Relaxed point defects in Al9InMg5Te20 (I-4)

Each is one defect in a periodic cell, named by the atoms that it adds and removes. Nearby atoms may have rearranged, and its site needn't be the most stable one. Unless it was free, the lattice is the bulk crystal's, which may come from another functional.

Mg in place of one In atom (Al36In3Mg21Te80, charge -1), relaxed in r2SCAN+rVV10:
140
Lattice="0 13.887 -11.8207 13.887 0 -11.8207 -13.887 0 -11.8207" pbc="T T T"
Te 0.551 11.869 -30.949
Al 1.361 9.763 -29.59
Al -4.123 12.526 -29.518
Te -0.804 9.006 -28.31
Te 3.457 10.513 -28.178
Te -6.247 11.699 -28.192
Te -2.018 13.329 -28.154
In -0.001 6.944 -26.597
Mg 4.179 8.306 -26.614
Al -5.549 9.711 -26.613
Mg -1.364 11.123 -26.581
Al 2.767 12.49 -26.583
Te 6.384 8.96 -25.041
Te -3.572 10.4 -25.019
Te 0.826 11.758 -24.962
Te -9.137 13.191 -24.998
Te 4.754 13.189 -25.003
Te -2.064 6.141 -24.883
Te 2.062 7.746 -24.885
Al -8.316 11.062 -23.673
Al 5.582 11.065 -23.676
Al 2.819 5.582 -23.604
Al -2.821 8.306 -23.603
Te -6.148 11.826 -22.405
Te 7.745 11.825 -22.398
Te 2.122 0.822 -22.32
Te -3.487 3.569 -22.269
Te 0.696 4.761 -22.275
Te -0.699 9.127 -22.274
Te -10.411 10.32 -22.263
Te 3.486 10.319 -22.269
Te -2.123 13.065 -22.321
Te 11.76 13.064 -22.321
Te 4.925 6.392 -22.246
Te -4.928 7.495 -22.247
Te 8.949 7.506 -22.239
Mg -2.763 1.362 -20.702
Al 1.4 2.769 -20.698
Mg 5.58 4.175 -20.678
Al -4.162 5.539 -20.658
Mg 0 6.944 -20.657
Al -9.715 8.343 -20.677
Al 4.159 8.349 -20.657
Mg -5.582 9.712 -20.677
Mg 8.305 9.705 -20.67
Al -1.402 11.118 -20.698
Al 12.481 11.104 -20.715
Mg -11.12 12.523 -20.698
Mg 2.761 12.525 -20.701
Te -0.563 2.008 -19.133
Te 3.378 3.465 -19.113
Te -6.121 4.818 -19.051
Te 7.764 4.82 -19.055
Te -2.191 6.233 -19.076
Te -11.706 7.64 -19.099
Te 2.188 7.656 -19.074
Te -7.767 9.066 -19.055
Te 6.119 9.068 -19.051
Te -3.379 10.421 -19.112
Te 10.512 10.43 -19.103
Te 0.561 11.879 -19.133
Te -4.882 0.803 -18.974
Te -9.005 13.089 -18.972
Te 4.88 13.084 -18.973
Al 4.12 1.37 -17.703
Al -1.327 4.117 -17.73
Al -6.939 6.945 -17.725
Al 6.936 6.941 -17.724
Al 1.324 9.771 -17.727
Al -4.121 12.515 -17.701
Te -13.086 4.88 -16.488
Te 0.78 4.905 -16.47
Te -0.784 8.983 -16.466
Te -7.642 2.188 -16.371
Te 6.248 2.191 -16.375
Te -3.469 3.366 -16.364
Te 10.429 3.372 -16.355
Te -9.073 6.117 -16.412
Te 4.811 6.127 -16.407
Te -4.815 7.759 -16.407
Te 9.071 7.768 -16.411
Te 3.466 10.521 -16.363
Te -6.25 11.695 -16.376
Te 2.016 0.565 -16.336
Te -2.017 13.322 -16.333
Mg -6.944 0 -14.769
Mg 6.943 -0.001 -14.782
Al -2.769 1.416 -14.757
Al 11.117 1.396 -14.76
Mg -12.525 2.764 -14.759
Mg 1.362 2.816 -14.793
Al -8.34 4.176 -14.792
Al 5.526 4.173 -14.797
Mg -4.129 5.583 -14.764
Mg 9.707 5.58 -14.792
Mg -0.004 6.943 -14.775
Mg 4.126 8.303 -14.763
Al -5.53 9.712 -14.797
Mg -1.363 11.073 -14.789
Al 2.767 12.471 -14.755
Te -4.751 0.697 -13.178
Te 9.13 0.697 -13.179
Te -10.316 3.487 -13.197
Te 3.577 3.472 -13.189
Te -6.378 4.927 -13.219
Te 7.5 4.924 -13.22
Te 6.377 8.959 -13.219
Te -3.58 10.41 -13.19
Te -0.814 2.129 -13.149
Te 13.061 2.128 -13.141
Te -2.044 6.163 -13.082
Te 2.039 7.721 -13.084
Te 0.813 11.756 -13.145
Al -5.572 2.824 -11.851
Al 8.303 2.821 -11.853
Al -0.002 0.005 -11.829
Al 2.826 5.614 -11.824
Al -2.83 8.27 -11.822
Al 0.001 13.88 -11.827
Te -7.742 2.061 -10.586
Te 6.138 2.061 -10.578
Te 2.124 0.822 -10.501
Te 0.709 4.752 -10.477
Te -0.713 9.132 -10.476
Te -3.477 3.565 -10.44
Te 4.934 6.379 -10.419
In -6.944 0.001 -8.868
In 6.942 0 -8.865
Mg -2.769 1.362 -8.876
Al 1.403 2.782 -8.894
Al -4.175 5.542 -8.855
Mg -0.002 6.942 -8.895
Mg 5.58 4.181 -8.849
Te -0.553 2.015 -7.305
Te 3.372 3.456 -7.283
Te -2.185 6.244 -7.277
Te -4.883 0.797 -7.149
Al 4.121 1.361 -5.876
Al -1.363 4.122 -5.948
Te 2.016 0.557 -4.512

One Mg vacancy (Al36In4Mg19Te80, charge -2), relaxed in r2SCAN+rVV10:
139
Lattice="0 13.887 -11.8207 13.887 0 -11.8207 -13.887 0 -11.8207" pbc="T T T"
Te 0.562 11.861 -30.947
Al 1.36 9.762 -29.567
Al -4.12 12.525 -29.519
Te -0.796 8.998 -28.29
Te 3.462 10.511 -28.165
Te -6.24 11.694 -28.19
Te -2.018 13.317 -28.145
Mg 4.153 8.293 -26.582
Al -5.522 9.714 -26.6
Mg -1.372 11.109 -26.554
Al 2.759 12.481 -26.564
In 0 6.943 -26.541
Te 6.387 8.966 -25.042
Te -3.57 10.396 -24.999
Te -9.135 13.185 -25.003
Te 4.761 13.175 -25
Te -2.067 6.153 -24.854
Te 2.067 7.732 -24.855
Te 0.826 11.74 -24.942
Al -8.304 11.065 -23.674
Al 0.005 0.008 -23.638
Al 5.576 11.055 -23.647
Al -0.004 13.877 -23.639
Al 2.745 5.543 -23.516
Al -2.745 8.341 -23.515
Te -6.143 11.815 -22.389
Te 7.756 11.828 -22.397
Te 2.122 0.817 -22.319
Te -10.404 10.316 -22.264
Te -2.121 13.068 -22.32
Te 11.755 13.068 -22.323
Te -3.5 3.586 -22.246
Te 4.914 6.396 -22.246
Te -4.916 7.489 -22.247
Te 8.969 7.505 -22.248
Te 3.501 10.3 -22.248
Te 0.676 4.896 -22.139
Te -0.675 8.988 -22.14
Al 1.356 2.84 -20.776
Al -1.356 11.045 -20.777
Mg -2.74 1.392 -20.702
Mg 5.551 4.202 -20.671
Al -9.704 8.35 -20.665
Mg -5.549 9.683 -20.67
Mg 8.293 9.706 -20.665
Al 12.481 11.125 -20.708
Mg -11.123 12.537 -20.708
Mg 2.741 12.494 -20.703
Al -4.103 5.586 -20.596
Al 4.102 8.3 -20.597
Te -2.046 6.264 -19.232
Te 2.047 7.62 -19.231
Te -0.547 2.027 -19.125
Te 3.357 3.442 -19.127
Te -6.126 4.821 -19.053
Te -11.697 7.647 -19.093
Te -7.761 9.074 -19.05
Te 6.126 9.064 -19.054
Te -3.355 10.444 -19.126
Te 10.514 10.425 -19.11
Te 0.547 11.859 -19.127
Te -4.872 0.799 -18.982
Te 7.761 4.811 -19.05
Te -9.002 13.073 -18.974
Te 4.872 13.086 -18.982
Al -1.398 4.196 -17.855
Al 1.4 9.691 -17.856
Al 4.113 1.368 -17.726
Al -6.935 6.937 -17.735
Al 6.933 6.947 -17.734
Al -4.111 12.518 -17.725
Te -13.092 4.887 -16.469
Te 0.792 4.875 -16.518
Te -0.79 9.011 -16.519
Te -7.647 2.191 -16.368
Te 6.232 2.182 -16.373
Te -3.455 3.371 -16.374
Te -9.059 6.13 -16.401
Te 4.796 6.117 -16.431
Te -4.798 7.766 -16.432
Te 9.058 7.755 -16.4
Te 3.455 10.515 -16.372
Te -6.231 11.703 -16.374
Te 2.024 0.556 -16.332
Te 10.426 3.375 -16.344
Te -2.021 13.33 -16.331
Mg -6.943 -0.001 -14.776
Mg 6.944 -0.001 -14.776
Al -2.771 1.421 -14.773
Mg 1.352 2.79 -14.79
Al -8.365 4.172 -14.779
Al 5.538 4.185 -14.808
Mg -4.167 5.57 -14.819
Mg 9.733 5.592 -14.761
In 0.001 6.943 -14.833
Mg 4.168 8.316 -14.819
Al -5.538 9.7 -14.81
Mg -1.35 11.096 -14.79
Al 2.772 12.466 -14.771
Al 11.13 1.405 -14.743
Mg -12.515 2.776 -14.734
Te -4.751 0.704 -13.183
Te 9.127 0.711 -13.179
Te -0.812 2.115 -13.152
Te -10.317 3.488 -13.179
Te 3.569 3.482 -13.207
Te -6.374 4.923 -13.228
Te 7.5 4.92 -13.22
Te 6.375 8.963 -13.228
Te -3.569 10.404 -13.209
Te 0.813 11.771 -13.151
Te 13.063 2.144 -13.119
Te -2.055 6.148 -13.084
Te 2.056 7.737 -13.084
Al -5.582 2.822 -11.853
Al 8.312 2.83 -11.826
Al 2.82 5.583 -11.806
Al -2.819 8.303 -11.806
Te -7.744 2.07 -10.571
Te 6.13 2.057 -10.578
Te 2.132 0.818 -10.502
Te 0.704 4.754 -10.459
Te -0.703 9.132 -10.46
Te -3.481 3.57 -10.443
Te 4.92 6.38 -10.426
In -6.944 0 -8.868
In 6.943 0 -8.863
Mg -2.763 1.349 -8.888
Al 1.407 2.761 -8.887
Mg 0.001 6.943 -8.866
Mg 5.595 4.179 -8.844
Al -4.183 5.536 -8.844
Te -0.562 2.024 -7.305
Te 3.373 3.461 -7.289
Te -2.189 6.239 -7.273
Te -4.884 0.811 -7.154
Al 4.122 1.361 -5.878
Al -1.36 4.124 -5.926
Te 2.02 0.568 -4.504
